Relaxed crystal structures

Mg5Ta4O15 (P3), relaxed in r2SCAN:
{"group": "P3", "cell": {"a": 5.113, "c": 11.557}, "sites": [["Ta", "1a", 0, 0, 0], ["Ta", "1c", "2/3", "1/3", 0.2022], ["Ta", "1c", "2/3", "1/3", 0.5747], ["Ta", "1b", "1/3", "2/3", 0.7957], ["Mg", "1b", "1/3", "2/3", 0.1615], ["Mg", "1a", 0, 0, 0.3658], ["Mg", "1b", "1/3", "2/3", 0.413], ["Mg", "1a", 0, 0, 0.6276], ["Mg", "1c", "2/3", "1/3", 0.8325], ["O", "3d", 0.3341, 0.0303, 0.0898], ["O", "3d", 0.6325, -0.0105, 0.2823], ["O", "3d", 0.6988, 0.0174, 0.5034], ["O", "3d", 0.3781, 0.0165, 0.7003], ["O", "3d", 0.6667, 0.9659, 0.8914]]}

Mg5Ta4O15 (P1), relaxed in r2SCAN:
{"group": "P1", "cell": {"a": 5.196, "b": 5.114, "c": 11.519, "alpha": 93.3, "beta": 82.93, "gamma": 119.84}, "sites": [["Ta", "1a", 0, 0, 0], ["Ta", "1a", 0.6257, 0.3437, 0.197], ["Ta", "1a", 0.7816, 0.3461, 0.5703], ["Ta", "1a", 0.3907, 0.6755, 0.7949], ["Mg", "1a", 0.2817, 0.6658, 0.172], ["Mg", "1a", 0.1534, 0.0061, 0.3822], ["Mg", "1a", 0.4884, 0.6893, 0.4123], ["Mg", "1a", 0.1055, 0.0142, 0.6321], ["Mg", "1a", 0.7139, 0.3433, 0.8306], ["O", "1a", 0.3004, 0.0289, 0.0885], ["O", "1a", 0.9492, 0.3116, 0.091], ["O", "1a", 0.6625, 0.6717, 0.0862], ["O", "1a", 0.5133, 0.9941, 0.289], ["O", "1a", 0.9027, 0.6503, 0.284], ["O", "1a", 0.3017, 0.3817, 0.2851], ["O", "1a", 0.8319, 0.032, 0.4946], ["O", "1a", 0.1183, 0.6955, 0.5021], ["O", "1a", 0.4589, 0.3207, 0.5019], ["O", "1a", 0.4653, 0.0289, 0.6972], ["O", "1a", 0.0648, 0.3742, 0.6974], ["O", "1a", 0.7198, 0.6337, 0.6983], ["O", "1a", 0.6933, 0.9723, 0.8897], ["O", "1a", 0.0632, 0.7094, 0.8888], ["O", "1a", 0.3249, 0.3373, 0.8884]]}

Mg4Ta2O9 (P1), relaxed in r2SCAN:
{"group": "P1", "cell": {"a": 5.294, "b": 5.091, "c": 7.269, "alpha": 94.86, "beta": 78.44, "gamma": 119.27}, "sites": [["Ta", "1a", 0.596, 0.333, 0.213], ["Ta", "1a", 0.6712, 0.3244, 0.7938], ["Mg", "1a", 0.2592, 0.652, 0.1424], ["Mg", "1a", -0.0006, -0.0096, 0.9024], ["Mg", "1a", 0.4036, 0.6738, 0.5495], ["Mg", "1a", 0.0792, -0.0119, 0.4984], ["O", "1a", 0.3508, 0.0356, 0.0032], ["O", "1a", 0.9182, 0.3229, 0.0114], ["O", "1a", 0.6252, 0.616, 0.0058], ["O", "1a", 0.458, 0.9712, 0.349], ["O", "1a", 0.8653, 0.6488, 0.3342], ["O", "1a", 0.2542, 0.3678, 0.3368], ["O", "1a", 0.7403, 0.0139, 0.6719], ["O", "1a", 0.0277, 0.6765, 0.6911], ["O", "1a", 0.3708, 0.3078, 0.6838]]}

Ca5Ta4O15 (P321), relaxed in r2SCAN:
{"group": "P321", "cell": {"a": 5.488, "c": 11.504}, "sites": [["Ca", "1a", 0, 0, 0], ["Ca", "2d", "1/3", "2/3", 0.2319], ["Ca", "2d", "1/3", "2/3", 0.5361], ["Ta", "2c", 0, 0, 0.3107], ["Ta", "2d", "1/3", "2/3", 0.8972], ["O", "3e", 0.5746, 0, 0], ["O", "6g", 0.0676, 0.7323, 0.3837], ["O", "6g", 0.0821, 0.3242, 0.812]]}

Ca5Ta4O15 (P-3m1), relaxed in r2SCAN:
{"group": "P-3m1", "cell": {"a": 5.575, "c": 11.341}, "sites": [["Ca", "1a", 0, 0, 0], ["Ca", "2d", "1/3", "2/3", 0.2385], ["Ca", "2d", "1/3", "2/3", 0.5463], ["Ta", "2c", 0, 0, 0.319], ["Ta", "2d", "1/3", "2/3", 0.8951], ["O", "3e", 0.5, 0, 0], ["O", "6i", 0.1625, 0.8375, 0.8058], ["O", "6i", 0.1723, 0.8277, 0.3941]]}

Mg5Ta4O15 (P1), relaxed in r2SCAN:
{"group": "P1", "cell": {"a": 5.171, "b": 5.122, "c": 11.662, "alpha": 93.47, "beta": 81.6, "gamma": 119.27}, "sites": [["Ta", "1a", 0, 0, 0], ["Ta", "1a", 0.2559, 0.6597, 0.1916], ["Ta", "1a", 0.8158, 0.3614, 0.5613], ["Ta", "1a", 0.7256, 0.3453, 0.8205], ["Mg", "1a", 0.6165, 0.3369, 0.1758], ["Mg", "1a", 0.2011, 0.0364, 0.3838], ["Mg", "1a", 0.5476, 0.7021, 0.4025], ["Mg", "1a", 0.1296, 0.0198, 0.6305], ["Mg", "1a", 0.404, 0.6785, 0.7783], ["O", "1a", 0.2861, 0.9902, 0.0858], ["O", "1a", -0.0125, 0.33, 0.0899], ["O", "1a", 0.6477, 0.6974, 0.0865], ["O", "1a", 0.5184, 0.9825, 0.2822], ["O", "1a", 0.9216, 0.6628, 0.2817], ["O", "1a", 0.3003, 0.39, 0.2838], ["O", "1a", 0.8616, 0.0407, 0.4897], ["O", "1a", 0.158, 0.7087, 0.4966], ["O", "1a", 0.4916, 0.3366, 0.4955], ["O", "1a", 0.4903, 0.0599, 0.6945], ["O", "1a", 0.0613, 0.3592, 0.6934], ["O", "1a", 0.7602, 0.6382, 0.6945], ["O", "1a", 0.7264, 0.0203, 0.8899], ["O", "1a", 0.0322, 0.6891, 0.8882], ["O", "1a", 0.3592, 0.3274, 0.8888]]}

Mg5Nb4O15 (P1), relaxed in r2SCAN:
{"group": "P1", "cell": {"a": 5.214, "b": 5.093, "c": 11.51, "alpha": 93.03, "beta": 83.47, "gamma": 119.82}, "sites": [["Nb", "1a", 0, 0, 0.002], ["Nb", "1a", 0.6092, 0.3256, 0.2068], ["Nb", "1a", 0.5292, 0.3231, 0.5678], ["Nb", "1a", 0.3745, 0.6498, 0.8012], ["Mg", "1a", 0.2906, 0.6567, 0.1609], ["Mg", "1a", 0.9016, 0.9859, 0.36], ["Mg", "1a", 0.2312, 0.6575, 0.4112], ["Mg", "1a", 0.8604, -0.0057, 0.6081], ["Mg", "1a", 0.7129, 0.3247, 0.823], ["O", "1a", 0.3075, 0.0184, 0.0918], ["O", "1a", 0.9484, 0.2946, 0.0922], ["O", "1a", 0.6777, 0.6606, 0.0924], ["O", "1a", 0.5567, 0.9778, 0.2849], ["O", "1a", 0.9337, 0.6277, 0.2851], ["O", "1a", 0.2838, 0.3547, 0.2859], ["O", "1a", 0.1949, 0.004, 0.498], ["O", "1a", 0.8509, 0.2921, 0.4894], ["O", "1a", 0.5763, 0.6625, 0.4876], ["O", "1a", 0.5099, 0.0152, 0.6949], ["O", "1a", 0.7214, 0.6087, 0.698], ["O", "1a", 0.159, 0.3527, 0.6891], ["O", "1a", 0.7138, 0.9633, 0.8899], ["O", "1a", 0.0617, 0.6803, 0.8879], ["O", "1a", 0.3466, 0.329, 0.8978]]}

Mg5Sb4O15 (P1), relaxed in r2SCAN:
{"group": "P1", "cell": {"a": 5.199, "b": 5.125, "c": 11.377, "alpha": 93.44, "beta": 82.47, "gamma": 119.71}, "sites": [["Sb", "1a", 0, 0, 0.992], ["Sb", "1a", 0.6161, 0.3363, 0.1854], ["Sb", "1a", 0.791, 0.3445, 0.5673], ["Sb", "1a", 0.3939, 0.6718, 0.7876], ["Mg", "1a", 0.2696, 0.6593, 0.1726], ["Mg", "1a", 0.1585, -0.0025, 0.3754], ["Mg", "1a", 0.5107, 0.6873, 0.4027], ["Mg", "1a", 0.114, 0.0117, 0.6214], ["Mg", "1a", 0.715, 0.3398, 0.8328], ["O", "1a", 0.3116, 0.0247, 0.0809], ["O", "1a", 0.9505, 0.3152, 0.0836], ["O", "1a", 0.6551, 0.66, 0.0783], ["O", "1a", 0.5135, 0.988, 0.2818], ["O", "1a", 0.8961, 0.6436, 0.2804], ["O", "1a", 0.2946, 0.3731, 0.2802], ["O", "1a", 0.842, 0.0211, 0.4953], ["O", "1a", 0.1361, 0.6975, 0.4995], ["O", "1a", 0.4595, 0.316, 0.5003], ["O", "1a", 0.4699, 0.0299, 0.6961], ["O", "1a", 0.0645, 0.3644, 0.6961], ["O", "1a", 0.7314, 0.6298, 0.697], ["O", "1a", 0.702, 0.9719, 0.8855], ["O", "1a", 0.0651, 0.7043, 0.8851], ["O", "1a", 0.328, 0.3315, 0.8847]]}

Mg5Ta4O15 (P1), relaxed in r2SCAN:
{"group": "P1", "cell": {"a": 7.846, "b": 5.203, "c": 7.647, "alpha": 80.55, "beta": 67.06, "gamma": 70.77}, "sites": [["Ta", "1a", 0.933, 0.644, 0.167], ["Ta", "1a", 0.9784, 0.0259, 0.5006], ["Ta", "1a", 0.4232, 0.8034, 0.465], ["Ta", "1a", 0.6614, 0.5912, 0.8338], ["Mg", "1a", 0.3164, 0.4129, 0.2088], ["Mg", "1a", 0.7217, 0.2349, 0.1739], ["Mg", "1a", 0.0943, 0.4027, 0.7567], ["Mg", "1a", 0.2383, 0.8164, 0.8645], ["Mg", "1a", 0.4732, 0.1889, 0.8062], ["O", "1a", -0.0354, -0.0362, 0.0209], ["O", "1a", 0.1922, 0.4516, -0.0087], ["O", "1a", 0.4333, 0.8461, -0.032], ["O", "1a", 0.5738, 0.2949, -0.0116], ["O", "1a", 0.8278, 0.5449, -0.0143], ["O", "1a", 0.8831, 0.2874, 0.3197], ["O", "1a", 0.0532, 0.7018, 0.3301], ["O", "1a", 0.2499, 0.0754, 0.3534], ["O", "1a", 0.4709, 0.5015, 0.3317], ["O", "1a", 0.6647, 0.8796, 0.3131], ["O", "1a", 0.7531, 0.9112, 0.6675], ["O", "1a", 0.913, 0.3221, 0.6593], ["O", "1a", 0.1489, 0.7525, 0.6371], ["O", "1a", 0.3282, 0.094, 0.67], ["O", "1a", 0.5154, 0.5588, 0.6711]]}

Mg5Ta4O15 (P1), relaxed in PBEsol:
{"group": "P1", "cell": {"a": 5.209, "b": 5.083, "c": 11.504, "alpha": 93.22, "beta": 83.08, "gamma": 119.64}, "sites": [["Ta", "1a", 0, 0, 0], ["Ta", "1a", 0.6084, 0.3283, 0.204], ["Ta", "1a", 0.5185, 0.3264, 0.5686], ["Ta", "1a", 0.3807, 0.6601, 0.7997], ["Mg", "1a", 0.2856, 0.6576, 0.1605], ["Mg", "1a", 0.8966, 0.9897, 0.3574], ["Mg", "1a", 0.2261, 0.6596, 0.4099], ["Mg", "1a", 0.8563, 0.0016, 0.6053], ["Mg", "1a", 0.713, 0.3325, 0.8242], ["O", "1a", 0.3051, 0.0237, 0.0904], ["O", "1a", 0.9399, 0.2957, 0.0909], ["O", "1a", 0.6755, 0.6625, 0.0905], ["O", "1a", 0.5507, 0.9795, 0.2838], ["O", "1a", 0.9288, 0.6299, 0.284], ["O", "1a", 0.28, 0.3581, 0.2845], ["O", "1a", 0.1917, 0.0086, 0.4966], ["O", "1a", 0.8442, 0.2972, 0.4896], ["O", "1a", 0.5726, 0.6679, 0.4874], ["O", "1a", 0.5041, 0.0224, 0.6952], ["O", "1a", 0.7194, 0.6178, 0.699], ["O", "1a", 0.1603, 0.357, 0.6871], ["O", "1a", 0.7091, 0.9667, 0.8894], ["O", "1a", 0.0607, 0.6907, 0.8873], ["O", "1a", 0.3399, 0.3348, 0.8976]]}

Ca5V4O15 (P321), relaxed in r2SCAN:
{"group": "P321", "cell": {"a": 5.296, "c": 10.855}, "sites": [["Ca", "1a", 0, 0, 0], ["Ca", "2d", "1/3", "2/3", 0.2028], ["Ca", "2d", "1/3", "2/3", 0.5673], ["V", "2c", 0, 0, 0.3209], ["V", "2d", "1/3", "2/3", 0.8921], ["O", "3e", 0.5548, 0, 0], ["O", "6g", 0.1098, 0.7788, 0.3882], ["O", "6g", 0.1134, 0.3363, 0.8074]]}

Ca5V4O15 (P1), relaxed in r2SCAN:
{"group": "P1", "cell": {"a": 5.423, "b": 5.458, "c": 10.957, "alpha": 91.39, "beta": 89.41, "gamma": 119.19}, "sites": [["Ca", "1a", 0, 0, 0], ["Ca", "1a", 0.352, 0.6844, 0.2194], ["Ca", "1a", 0.6859, 0.3823, 0.7698], ["Ca", "1a", 0.3575, 0.7185, 0.552], ["Ca", "1a", 0.6752, 0.365, 0.4232], ["V", "1a", 0.0213, 0.0496, 0.3227], ["V", "1a", 0.0109, 0.072, 0.6634], ["V", "1a", 0.3211, 0.6401, 0.9011], ["V", "1a", 0.6834, 0.3529, 0.0988], ["O", "1a", 0.5084, -0.1103, 0.0114], ["O", "1a", -0.0002, 0.4214, 0.0342], ["O", "1a", 0.4791, 0.374, -0.0313], ["O", "1a", 0.2317, 0.9345, 0.3873], ["O", "1a", 0.1106, 0.3661, 0.3932], ["O", "1a", 0.6856, 0.7938, 0.3814], ["O", "1a", 0.7693, 0.145, 0.597], ["O", "1a", 0.3372, 0.2855, 0.6046], ["O", "1a", 0.9451, 0.7374, 0.6222], ["O", "1a", 0.0413, 0.2236, 0.8093], ["O", "1a", 0.5362, 0.7247, 0.7784], ["O", "1a", 0.092, 0.7451, 0.8551], ["O", "1a", 0.2141, 0.1799, 0.1868], ["O", "1a", 0.7816, 0.6701, 0.1646], ["O", "1a", 0.6869, 0.1642, 0.2244]]}
